Relaxed structures from a DFT study of a C dangling bond (backed by three Si) near the interface of SiO2 on the polar faces of 4H-SiC

They can include metastable forms and reference structures, such as a clean host or a free molecule. Learned potentials proposed many of the starting structures, and made any amorphous part.

A reaction's end (C91H7O63Si120, net moment 1 μB), relaxed in r2SCAN:
281
Lattice="11.0972 0 0 -0.4268 11.089 0 -0.8096 0.6209 25.9901" pbc="T T T"
C 4.063 4.636 0.496
C 4.936 1.632 0.64
C 3.171 7.624 0.62
C 7.963 1.04 0.728
C 0.972 5.302 0.718
C 6.158 6.863 0.693
C 8.276 9.026 0.695
C 10.85 0.109 0.755
C 10.013 3.049 0.773
C 7.033 3.889 0.77
C 9.184 6.066 0.806
C 0.183 8.287 0.796
C 5.303 9.816 0.777
C 2.318 10.555 0.753
C 1.901 2.373 0.909
Si 3.642 2.9 1.22
Si 2.755 5.852 1.162
Si 6.599 2.173 1.341
Si 5.74 5.13 1.286
Si 7.854 7.32 1.345
Si 4.877 8.085 1.327
Si 1.896 8.814 1.336
Si 7.033 10.32 1.264
Si 1.457 0.642 1.379
Si 0.599 3.584 1.368
Si 8.738 4.316 1.382
Si -0.225 6.584 1.428
Si 9.982 9.497 1.37
Si 4.033 11.042 1.356
Si 9.635 1.363 1.486
C 2.751 5.841 3.119
C 6.596 2.149 3.229
C 3.624 2.897 3.165
C 5.729 5.11 3.189
C 7.875 7.317 3.228
C 4.878 8.07 3.211
C 1.905 8.801 3.227
C 7.034 10.31 3.185
C 4.034 11.034 3.236
C 1.466 0.657 3.267
C 9.602 1.386 3.322
C 0.615 3.61 3.26
C 8.735 4.355 3.256
C -0.222 6.57 3.283
C 9.999 9.518 3.253
Si 5.314 3.386 3.84
Si 2.34 4.124 3.815
Si 7.438 5.593 3.849
Si 4.448 6.339 3.818
Si 1.497 7.069 3.846
Si 6.591 8.569 3.831
Si 6.171 0.427 3.856
Si 3.185 1.176 3.853
Si 0.21 1.893 3.915
Si 8.299 2.631 3.884
Si 10.442 4.844 3.888
Si 9.581 7.802 3.883
Si 3.606 9.305 3.86
Si 0.617 10.017 3.881
Si 8.726 10.749 3.892
C 6.17 0.416 5.75
C 5.314 3.38 5.742
C 2.342 4.123 5.73
C 7.442 5.594 5.742
C 4.453 6.341 5.724
C 1.493 7.071 5.744
C 6.59 8.564 5.732
C 3.184 1.171 5.757
C 0.2 1.896 5.791
C 8.297 2.63 5.766
C 10.442 4.849 5.768
C 9.584 7.806 5.767
C 3.607 9.302 5.756
C 0.62 10.025 5.775
C 8.724 10.753 5.775
Si 1.481 0.666 6.401
Si 9.579 1.394 6.385
Si 6.586 2.136 6.376
Si 3.613 2.892 6.384
Si 0.639 3.627 6.379
Si 8.727 4.36 6.372
Si 5.729 5.11 6.36
Si 2.762 5.842 6.38
Si -0.217 6.577 6.371
Si 7.864 7.326 6.362
Si 4.884 8.065 6.369
Si 1.907 8.795 6.389
Si 10.009 9.53 6.399
Si 7.015 10.277 6.393
Si 4.037 11.024 6.388
C 8.73 4.358 8.25
C 5.726 5.112 8.244
C -0.213 6.582 8.248
C 7.862 7.333 8.239
C 1.479 0.67 8.292
C 9.577 1.392 8.258
C 6.581 2.127 8.26
C 3.613 2.886 8.285
C 0.644 3.629 8.259
C 2.759 5.842 8.28
C 4.886 8.064 8.266
C 1.907 8.797 8.28
C 10.01 9.536 8.283
C 7.014 10.28 8.286
C 4.034 11.021 8.286
Si 6.992 3.859 8.841
Si 9.162 6.115 8.831
Si 7.874 0.918 8.918
Si 4.882 1.653 8.941
Si 1.909 2.402 8.926
Si 10.039 3.107 8.854
Si 4.033 4.609 8.92
Si 1.052 5.347 8.913
Si 6.164 6.832 8.892
Si 3.188 7.566 8.919
Si 0.197 8.302 8.905
Si 8.296 9.046 8.907
Si 5.308 9.784 8.924
Si 2.331 10.523 8.918
Si -0.665 11.267 8.911
C 10.05 3.097 10.716
C 6.984 3.85 10.693
C 9.161 6.121 10.681
C 7.877 0.923 10.83
C 1.906 2.41 10.834
C 4.037 4.611 10.828
C 1.05 5.344 10.825
C 6.165 6.831 10.79
C 3.192 7.569 10.826
C 0.192 8.297 10.796
C 8.294 9.046 10.803
C 5.308 9.785 10.829
C 2.326 10.525 10.807
C -0.669 11.275 10.804
C 4.879 1.651 10.871
Si 8.731 4.356 11.112
Si 1.471 0.676 11.417
Si 5.77 5.094 11.398
Si -0.259 6.563 11.406
Si 7.88 7.3 11.398
Si 1.895 8.8 11.427
Si 10.012 9.544 11.405
Si 7.019 10.28 11.448
Si 9.586 1.427 11.46
Si 6.604 2.165 11.458
Si 3.6 2.902 11.506
Si 0.603 3.623 11.463
Si 2.763 5.845 11.462
Si 4.9 8.061 11.471
Si 4.02 10.999 11.485
C 8.737 4.34 12.837
C 1.475 0.678 13.275
C 5.813 5.081 13.28
C -0.287 6.535 13.31
C 7.899 7.272 13.296
C 1.876 8.798 13.302
C 10.014 9.56 13.276
C 7.019 10.281 13.338
C 9.583 1.454 13.44
C 6.618 2.177 13.392
C 0.563 3.627 13.418
C 2.781 5.86 13.37
C 4.917 8.056 13.416
C 4.018 10.981 13.407
C 3.581 2.922 13.47
Si 7.634 5.439 13.812
Si 8.354 2.88 13.895
Si 10.193 4.794 13.865
Si 4.552 6.299 13.935
Si 1.419 7.074 13.908
Si 9.594 7.817 13.862
Si 0.616 10.047 13.897
Si 8.727 10.779 13.942
Si 6.166 0.428 13.974
Si 3.162 1.148 13.971
Si 0.224 1.875 14.003
Si 5.346 3.413 13.973
Si 6.66 8.528 13.976
Si 3.554 9.217 14.042
Si 2.245 4.196 14.053
C 8.717 4.408 15.162
H 1.258 7.149 15.355
O 9.536 7.951 15.494
O 0.67 10.215 15.545
O 6.05 0.434 15.59
O 2.958 1.029 15.604
O 5.507 3.623 15.606
O 4.787 6.163 15.566
O 6.985 8.568 15.611
O 8.732 10.525 15.575
O 0.429 1.663 15.666
O 1.991 4.48 15.671
O 3.323 8.943 15.661
Si 8.484 9.014 16.145
Si 1.531 0.548 16.233
H 8.697 4.449 16.248
Si 5.182 4.913 16.533
H 10.394 1.751 17.102
Si 2.394 5.131 17.109
O 2.438 6.748 17.106
Si 3.076 8.244 17.12
Si 6.215 0.748 17.152
O 7.44 1.787 17.317
O 3.875 4.567 17.422
O 6.272 5.281 17.662
O 8.752 8.967 17.713
O 4.878 1.453 17.755
O 4.54 8.175 17.79
O 1.225 11.508 17.834
O 6.077 10.406 17.871
O 10.006 1.527 17.96
O 2.088 9.106 18.073
O 1.494 4.578 18.335
Si 8.597 2.155 18.386
O 8.718 3.777 18.517
Si 5.575 9.065 18.64
O 8.947 6.485 18.699
Si 8.388 7.99 18.945
Si 1.474 10.327 18.946
O 6.775 8.066 19.051
Si 4.552 2.214 19.154
O 2.989 2.6 19.288
Si 5.88 5.038 19.259
O 5.487 3.482 19.419
Si 8.699 5.08 19.483
O 0.056 10.021 19.647
Si 1.877 3.701 19.66
H 4.829 5.933 19.732
O 8.145 1.456 19.777
O 4.844 9.551 19.982
O 7.226 5.233 20.139
O 0.522 2.994 20.202
O 2.498 10.668 20.177
O 4.964 1.161 20.301
O 9.043 8.589 20.282
O 9.8 4.873 20.64
Si 4.053 10.761 20.676
Si 10.085 9.699 20.817
O 2.429 4.654 20.88
Si 8.658 1.172 21.278
Si -0.522 3.606 21.295
O 9.245 10.993 21.308
O 9.511 2.483 21.726
O 1.052 6.708 21.751
O -0.231 9.038 22.074
O 7.341 0.935 22.212
Si 1.646 5.254 22.175
O 4.518 10.658 22.226
O 0.402 4.229 22.495
Si 0.195 7.648 22.754
Si 5.616 11.521 23.068
O 9.966 6.806 23.199
O 2.531 5.517 23.506
O 5.204 1.562 23.83
O 1.144 7.93 24.043
O 8.836 4.464 24.092
O 4.12 3.705 24.219
O 9.763 2.03 24.307
O 5.08 5.996 24.304
O 3.938 8.191 24.264
O 6.679 8.248 24.273
O 2.393 10.13 24.333
O 8.708 10.376 24.328
O 6.16 10.655 24.308
O -0.002 11.23 24.326
O 2.604 1.604 24.375
Si 9.592 5.882 24.464
Si 3.68 5.179 24.6
Si 4.066 2.21 24.747
Si 5.321 7.517 24.814
Si 2.444 8.572 24.761
Si 7.317 9.672 24.832
Si 1.494 11.33 24.901
Si 9.634 11.627 24.879
Si 8.801 3.123 25.034
O 7.445 2.144 25.319
O -0.091 5.672 25.277
O 8.548 6.766 25.348
H 6.255 4.497 25.665
H -0.646 8.861 25.691
H 4.461 10.448 25.675

A reaction's end (C91H9O63Si120, net moment 1 μB), relaxed in HSE06:
283
Lattice="11.0972 0 0 -0.4268 11.089 0 -0.8096 0.6209 25.9901" pbc="T T T"
C 4.056 4.629 0.51
C 3.164 7.612 0.644
C 4.944 1.628 0.66
C 0.966 5.298 0.74
C 6.154 6.856 0.715
C 8.27 9.026 0.714
C 10.851 0.107 0.778
C 7.964 1.044 0.753
C 10.017 3.043 0.8
C 7.032 3.885 0.796
C 9.182 6.063 0.816
C 0.181 8.283 0.82
C 5.304 9.81 0.792
C 2.32 10.548 0.774
C 1.905 2.366 0.956
Si 3.649 2.895 1.247
Si 2.749 5.842 1.188
Si 5.734 5.124 1.305
Si 4.873 8.079 1.343
Si 7.033 10.322 1.285
Si 1.458 0.633 1.404
Si 6.6 2.171 1.373
Si 0.6 3.58 1.404
Si 8.738 4.314 1.403
Si 7.851 7.316 1.362
Si 1.895 8.808 1.359
Si 9.979 9.493 1.389
Si 4.035 11.037 1.373
Si 9.636 1.359 1.513
Si -0.229 6.58 1.454
C 2.749 5.835 3.136
C 3.629 2.894 3.184
C 5.726 5.107 3.205
C 7.874 7.315 3.243
C 4.876 8.067 3.226
C 1.904 8.797 3.245
C 7.033 10.308 3.202
C 1.467 0.651 3.287
C 9.603 1.383 3.345
C 6.595 2.147 3.254
C 0.614 3.609 3.286
C 8.735 4.352 3.274
C -0.225 6.567 3.304
C 9.997 9.515 3.27
C 4.035 11.031 3.251
Si 2.342 4.119 3.832
Si 4.447 6.336 3.832
Si 6.59 8.567 3.843
Si 6.17 0.424 3.872
Si 3.186 1.172 3.867
Si 0.211 1.889 3.933
Si 8.3 2.628 3.901
Si 5.314 3.384 3.86
Si 10.441 4.842 3.907
Si 7.436 5.59 3.861
Si 1.496 7.064 3.861
Si 9.578 7.8 3.898
Si 3.605 9.302 3.874
Si 0.616 10.013 3.897
Si 8.725 10.745 3.908
C 2.344 4.12 5.741
C 4.453 6.339 5.734
C 6.589 8.562 5.74
C 6.17 0.412 5.761
C 3.185 1.168 5.767
C 0.201 1.892 5.804
C 8.298 2.628 5.779
C 5.315 3.377 5.755
C 10.441 4.846 5.782
C 7.441 5.592 5.751
C 1.494 7.068 5.754
C 9.583 7.803 5.778
C 3.607 9.3 5.766
C 0.62 10.021 5.786
C 8.724 10.75 5.786
Si 1.482 0.663 6.409
Si 9.579 1.391 6.391
Si 6.586 2.133 6.384
Si 3.614 2.888 6.393
Si 0.64 3.625 6.387
Si 8.726 4.357 6.379
Si 5.729 5.109 6.367
Si 2.763 5.839 6.388
Si -0.216 6.575 6.377
Si 7.863 7.324 6.367
Si 4.884 8.063 6.375
Si 1.908 8.792 6.396
Si 10.009 9.527 6.407
Si 7.014 10.273 6.401
Si 4.037 11.022 6.396
C 5.726 5.111 8.247
C 7.861 7.331 8.24
C 1.48 0.668 8.296
C 9.577 1.389 8.261
C 6.582 2.124 8.264
C 3.614 2.883 8.289
C 0.646 3.626 8.262
C 8.731 4.356 8.254
C 2.76 5.84 8.283
C -0.211 6.581 8.25
C 4.887 8.062 8.268
C 1.908 8.794 8.284
C 10.011 9.533 8.288
C 7.014 10.278 8.29
C 4.035 11.019 8.29
Si 6.991 3.856 8.838
Si 9.163 6.114 8.827
Si 7.875 0.916 8.919
Si 4.883 1.65 8.943
Si 1.911 2.399 8.928
Si 10.041 3.104 8.851
Si 4.034 4.606 8.92
Si 1.053 5.345 8.914
Si 6.164 6.83 8.891
Si 3.19 7.564 8.919
Si 0.199 8.299 8.905
Si 8.296 9.044 8.906
Si 5.309 9.782 8.924
Si 2.333 10.521 8.919
Si -0.663 11.265 8.911
C 10.053 3.092 10.709
C 6.983 3.847 10.686
C 9.163 6.121 10.673
C 7.879 0.922 10.826
C 1.909 2.409 10.831
C 4.039 4.608 10.824
C 1.052 5.342 10.82
C 6.166 6.83 10.785
C 3.194 7.567 10.822
C 0.195 8.294 10.792
C 8.295 9.044 10.798
C 5.309 9.784 10.826
C 2.328 10.524 10.805
C -0.668 11.274 10.8
C 4.88 1.649 10.869
Si 8.733 4.354 11.091
Si 1.472 0.675 11.408
Si 5.772 5.092 11.388
Si -0.258 6.56 11.397
Si 7.882 7.298 11.388
Si 1.898 8.799 11.419
Si 10.014 9.542 11.396
Si 7.02 10.279 11.44
Si 9.588 1.425 11.454
Si 6.606 2.164 11.451
Si 3.602 2.9 11.501
Si 0.604 3.621 11.457
Si 2.765 5.843 11.452
Si 4.902 8.06 11.464
Si 4.022 10.998 11.481
C 8.74 4.338 12.813
C 1.476 0.677 13.264
C 5.819 5.081 13.266
C -0.285 6.531 13.296
C 7.901 7.268 13.282
C 1.879 8.796 13.292
C 10.017 9.557 13.263
C 7.02 10.28 13.326
C 9.584 1.453 13.427
C 6.621 2.178 13.381
C 0.564 3.625 13.407
C 2.785 5.859 13.354
C 4.92 8.056 13.403
C 4.02 10.98 13.401
C 3.583 2.921 13.46
Si 10.194 4.791 13.842
Si 7.639 5.435 13.789
Si 9.596 7.814 13.845
Si 8.357 2.881 13.871
Si 4.556 6.298 13.916
Si 1.422 7.071 13.892
Si 0.618 10.046 13.883
Si 8.73 10.775 13.925
Si 6.17 0.429 13.963
Si 3.161 1.147 13.96
Si 0.225 1.873 13.991
Si 5.349 3.415 13.958
Si 2.247 4.197 14.035
Si 6.665 8.526 13.958
Si 3.556 9.216 14.032
C 8.72 4.406 15.129
H 1.261 7.142 15.339
O 4.793 6.165 15.544
O 9.539 7.946 15.474
O 0.67 10.214 15.527
O 6.061 0.442 15.579
O 2.951 1.027 15.59
O 5.512 3.632 15.587
O 1.993 4.49 15.649
O 6.993 8.564 15.587
O 3.328 8.945 15.65
O 8.736 10.516 15.554
O 0.427 1.657 15.65
Si 8.488 9.007 16.12
Si 1.528 0.544 16.216
H 8.703 4.446 16.214
Si 5.184 4.918 16.511
Si 6.217 0.755 17.14
H 10.401 1.778 17.081
Si 2.4 5.145 17.081
O 2.444 6.759 17.081
Si 3.076 8.254 17.11
O 7.451 1.777 17.314
O 3.877 4.578 17.396
O 6.266 5.286 17.645
O 4.887 1.474 17.736
O 8.748 8.962 17.688
O 4.53 8.197 17.798
O 1.221 11.495 17.817
O 10.018 1.563 17.941
O 6.059 10.416 17.865
O 2.08 9.103 18.062
O 1.502 4.598 18.307
Si 8.605 2.168 18.373
O 8.702 3.791 18.486
Si 5.571 9.081 18.643
O 8.938 6.495 18.686
Si 8.386 8.001 18.929
Si 1.48 10.325 18.937
O 6.777 8.086 19.044
Si 4.552 2.228 19.134
Si 5.871 5.049 19.239
O 2.992 2.618 19.264
O 5.48 3.496 19.407
Si 8.684 5.087 19.458
Si 1.889 3.727 19.629
H 4.822 5.946 19.712
O 0.076 10.021 19.663
O 8.178 1.477 19.772
O 4.862 9.567 19.996
O 7.216 5.242 20.117
O 0.537 3.019 20.164
O 2.515 10.671 20.156
O 4.961 1.175 20.277
O 9.051 8.601 20.257
O 9.784 4.867 20.609
Si 4.061 10.78 20.671
O 2.443 4.688 20.841
Si 10.092 9.696 20.816
Si 8.684 1.18 21.27
Si -0.511 3.618 21.253
O 9.253 10.99 21.301
O 9.556 2.478 21.716
O 1.06 6.731 21.748
Si 1.67 5.28 22.141
O -0.253 9.022 22.083
O 7.364 0.949 22.198
O 4.526 10.705 22.222
O 0.419 4.258 22.432
Si 0.188 7.639 22.765
Si 5.643 11.544 23.063
O 9.969 6.784 23.216
O 2.551 5.513 23.479
O 5.264 1.598 23.84
O 8.843 4.456 24.131
O 1.135 7.904 24.055
O 4.092 3.693 24.237
O 9.698 1.996 24.315
H 0.826 3.373 24.269
O 5.078 5.982 24.331
O 3.924 8.164 24.292
O 6.662 8.248 24.302
O 6.183 10.661 24.291
O 2.681 1.53 24.374
O 2.365 10.09 24.353
O 8.725 10.348 24.366
O 0.004 11.267 24.352
Si 9.584 5.882 24.494
Si 3.671 5.172 24.606
Si 4.101 2.197 24.762
Si 5.312 7.505 24.839
Si 2.429 8.542 24.784
Si 7.314 9.669 24.849
Si 1.505 11.31 24.922
Si 9.629 11.618 24.904
H 0.969 3.275 25
Si 8.789 3.112 25.067
O -0.11 5.712 25.319
O 7.429 2.155 25.372
O 8.53 6.755 25.371
H 6.249 4.49 25.692
H -0.648 8.856 25.716
H 4.465 10.441 25.689

A reaction's end (C91H9O63Si120, net moment 1 μB), relaxed in HSE06:
283
Lattice="11.0972 0 0 -0.4268 11.089 0 -0.8096 0.6209 25.9901" pbc="T T T"
C 4.057 4.626 0.514
C 3.167 7.613 0.645
C 4.94 1.628 0.665
C 0.97 5.29 0.739
C 6.155 6.854 0.716
C 8.273 9.024 0.714
C 10.854 0.106 0.782
C 7.965 1.041 0.752
C 1.893 2.369 0.804
C 10.019 3.042 0.806
C 7.034 3.883 0.794
C 9.187 6.06 0.815
C 0.184 8.282 0.821
C 5.307 9.809 0.793
C 2.321 10.55 0.778
Si 2.751 5.841 1.188
Si 3.632 2.89 1.253
Si 5.735 5.121 1.305
Si 4.876 8.078 1.344
Si 7.035 10.32 1.285
Si 1.462 0.651 1.402
Si 6.6 2.17 1.372
Si 0.61 3.57 1.407
Si 8.74 4.312 1.403
Si 7.855 7.314 1.359
Si 1.896 8.809 1.361
Si 9.982 9.492 1.391
Si 4.038 11.036 1.375
Si 9.636 1.357 1.515
Si -0.225 6.576 1.45
C 2.752 5.835 3.137
C 3.626 2.892 3.178
C 5.728 5.105 3.205
C 7.877 7.312 3.241
C 4.879 8.066 3.226
C 1.907 8.797 3.246
C 7.036 10.306 3.202
C 1.47 0.658 3.278
C 9.605 1.381 3.347
C 6.596 2.146 3.253
C 0.62 3.603 3.281
C 8.738 4.351 3.274
C -0.22 6.565 3.302
C 10 9.514 3.271
C 4.038 11.03 3.252
Si 2.344 4.118 3.833
Si 4.449 6.335 3.832
Si 6.593 8.565 3.842
Si 6.173 0.422 3.872
Si 3.187 1.172 3.867
Si 0.213 1.888 3.934
Si 8.301 2.627 3.901
Si 5.312 3.382 3.856
Si 10.446 4.838 3.904
Si 7.439 5.588 3.861
Si 1.499 7.064 3.861
Si 9.582 7.797 3.896
Si 3.608 9.301 3.874
Si 0.62 10.017 3.892
Si 8.727 10.743 3.909
C 2.346 4.12 5.742
C 4.455 6.338 5.733
C 6.591 8.56 5.74
C 6.172 0.411 5.761
C 3.186 1.167 5.767
C 0.203 1.891 5.804
C 8.299 2.627 5.779
C 5.315 3.376 5.752
C 10.444 4.844 5.779
C 7.443 5.591 5.751
C 1.496 7.067 5.754
C 9.586 7.802 5.777
C 3.609 9.299 5.766
C 0.623 10.023 5.783
C 8.725 10.749 5.787
Si 1.484 0.663 6.41
Si 9.58 1.39 6.391
Si 6.587 2.132 6.383
Si 3.615 2.887 6.393
Si 0.642 3.624 6.387
Si 8.729 4.356 6.378
Si 5.731 5.107 6.365
Si 2.765 5.839 6.388
Si -0.214 6.574 6.376
Si 7.865 7.323 6.366
Si 4.886 8.062 6.375
Si 1.909 8.792 6.395
Si 10.012 9.526 6.405
Si 7.016 10.272 6.401
Si 4.039 11.021 6.396
C 5.728 5.11 8.246
C -0.21 6.58 8.25
C 7.863 7.331 8.24
C 1.481 0.667 8.297
C 9.578 1.388 8.261
C 6.583 2.123 8.263
C 3.616 2.883 8.289
C 0.647 3.626 8.262
C 8.732 4.355 8.254
C 2.761 5.839 8.283
C 4.888 8.062 8.268
C 1.909 8.794 8.283
C 10.013 9.532 8.287
C 7.016 10.277 8.29
C 4.037 11.018 8.29
Si 6.993 3.855 8.838
Si 9.164 6.114 8.827
Si 7.876 0.916 8.919
Si 4.884 1.649 8.943
Si 1.912 2.399 8.928
Si 10.042 3.103 8.851
Si 4.036 4.606 8.92
Si 1.054 5.344 8.914
Si 6.166 6.829 8.891
Si 3.191 7.564 8.919
Si 0.2 8.299 8.904
Si 8.298 9.044 8.906
Si 5.31 9.782 8.924
Si 2.334 10.52 8.919
Si -0.662 11.264 8.911
C 10.054 3.092 10.71
C 6.984 3.846 10.686
C 9.164 6.12 10.673
C 7.879 0.922 10.826
C 1.909 2.409 10.831
C 4.039 4.608 10.824
C 1.053 5.341 10.82
C 6.167 6.83 10.785
C 3.195 7.567 10.822
C 0.195 8.294 10.792
C 8.296 9.044 10.798
C 5.31 9.783 10.826
C 2.329 10.523 10.805
C -0.667 11.273 10.8
C 4.881 1.649 10.869
Si 8.733 4.353 11.091
Si 1.473 0.674 11.409
Si 5.773 5.092 11.388
Si -0.257 6.56 11.398
Si 7.883 7.298 11.388
Si 1.898 8.798 11.42
Si 10.015 9.541 11.396
Si 7.021 10.279 11.44
Si 9.588 1.425 11.454
Si 6.607 2.163 11.451
Si 3.602 2.9 11.501
Si 0.604 3.62 11.457
Si 2.766 5.843 11.452
Si 4.902 8.06 11.464
Si 4.023 10.997 11.481
C 8.74 4.337 12.813
C 1.476 0.677 13.264
C 5.819 5.081 13.266
C -0.285 6.531 13.297
C 7.902 7.268 13.282
C 1.879 8.795 13.293
C 10.017 9.557 13.263
C 7.02 10.28 13.326
C 9.584 1.453 13.427
C 6.622 2.178 13.381
C 0.564 3.625 13.407
C 2.785 5.859 13.353
C 4.92 8.056 13.404
C 4.02 10.98 13.402
C 3.583 2.921 13.461
Si 10.194 4.791 13.843
Si 7.639 5.435 13.789
Si 9.596 7.814 13.846
Si 8.357 2.881 13.872
Si 4.556 6.298 13.916
Si 1.422 7.07 13.892
Si 0.618 10.045 13.883
Si 8.73 10.775 13.925
Si 6.17 0.43 13.964
Si 3.161 1.147 13.961
Si 0.225 1.873 13.991
Si 5.349 3.415 13.958
Si 2.247 4.197 14.036
Si 6.665 8.526 13.958
Si 3.556 9.215 14.033
C 8.721 4.406 15.13
H 1.265 7.141 15.339
O 4.79 6.165 15.544
O 9.538 7.947 15.476
O 0.669 10.214 15.527
O 6.06 0.444 15.58
O 2.951 1.027 15.59
O 5.511 3.632 15.588
O 1.99 4.491 15.65
O 6.992 8.565 15.588
O 8.736 10.517 15.554
O 0.427 1.657 15.651
O 3.327 8.944 15.651
Si 8.487 9.009 16.121
Si 1.527 0.543 16.216
H 8.703 4.447 16.214
Si 5.181 4.918 16.511
Si 6.212 0.757 17.142
H 10.397 1.779 17.081
Si 2.397 5.145 17.082
O 2.441 6.759 17.083
Si 3.073 8.254 17.111
O 7.447 1.777 17.318
O 3.874 4.577 17.396
O 6.261 5.288 17.646
O 4.883 1.479 17.735
O 8.746 8.966 17.689
O 4.527 8.197 17.8
O 1.218 11.495 17.817
O 10.016 1.57 17.943
O 6.052 10.419 17.867
O 2.078 9.104 18.064
O 1.5 4.6 18.311
Si 8.601 2.172 18.375
O 8.694 3.796 18.485
Si 5.567 9.083 18.645
O 8.932 6.499 18.686
Si 8.383 8.006 18.93
Si 1.477 10.327 18.938
O 6.774 8.09 19.045
Si 4.548 2.231 19.134
Si 5.863 5.052 19.239
O 2.987 2.619 19.268
O 5.473 3.5 19.41
Si 8.676 5.092 19.456
Si 1.885 3.728 19.634
H 4.814 5.95 19.71
O 0.074 10.022 19.666
O 8.177 1.483 19.776
O 4.858 9.567 19.998
O 7.208 5.248 20.117
O 0.532 3.025 20.171
O 2.512 10.674 20.157
O 4.959 1.177 20.275
O 9.047 8.605 20.259
O 9.774 4.871 20.608
Si 4.058 10.783 20.671
O 2.44 4.687 20.848
Si 10.089 9.699 20.82
Si 8.682 1.185 21.274
Si -0.52 3.627 21.256
O 9.252 10.995 21.304
O 9.552 2.484 21.723
O 1.071 6.743 21.75
Si 1.668 5.287 22.145
O -0.258 9.024 22.087
O 7.362 0.953 22.203
O 4.523 10.71 22.222
O 0.403 4.282 22.433
Si 0.192 7.643 22.768
Si 5.641 11.543 23.066
O 9.982 6.779 23.22
O 2.546 5.511 23.487
O 5.261 1.592 23.851
H 0.939 3.143 24.139
O 8.841 4.453 24.132
O 1.135 7.907 24.062
O 4.087 3.69 24.238
O 9.726 2.007 24.329
O 5.077 5.979 24.331
O 3.927 8.162 24.291
O 6.669 8.242 24.307
O 6.18 10.652 24.288
O 2.674 1.533 24.381
O 2.373 10.09 24.355
O 8.723 10.356 24.365
O 0.006 11.259 24.358
Si 9.599 5.87 24.494
Si 3.671 5.17 24.611
Si 4.1 2.197 24.769
Si 5.315 7.502 24.841
Si 2.433 8.542 24.787
Si 7.316 9.667 24.849
Si 1.507 11.303 24.928
Si 9.633 11.617 24.911
Si 8.795 3.113 25.074
O -0.094 5.663 25.318
O 7.441 2.145 25.37
O 8.559 6.757 25.373
H 1.001 3.007 25.687
H 6.253 4.488 25.691
H -0.644 8.857 25.717
H 4.468 10.441 25.69
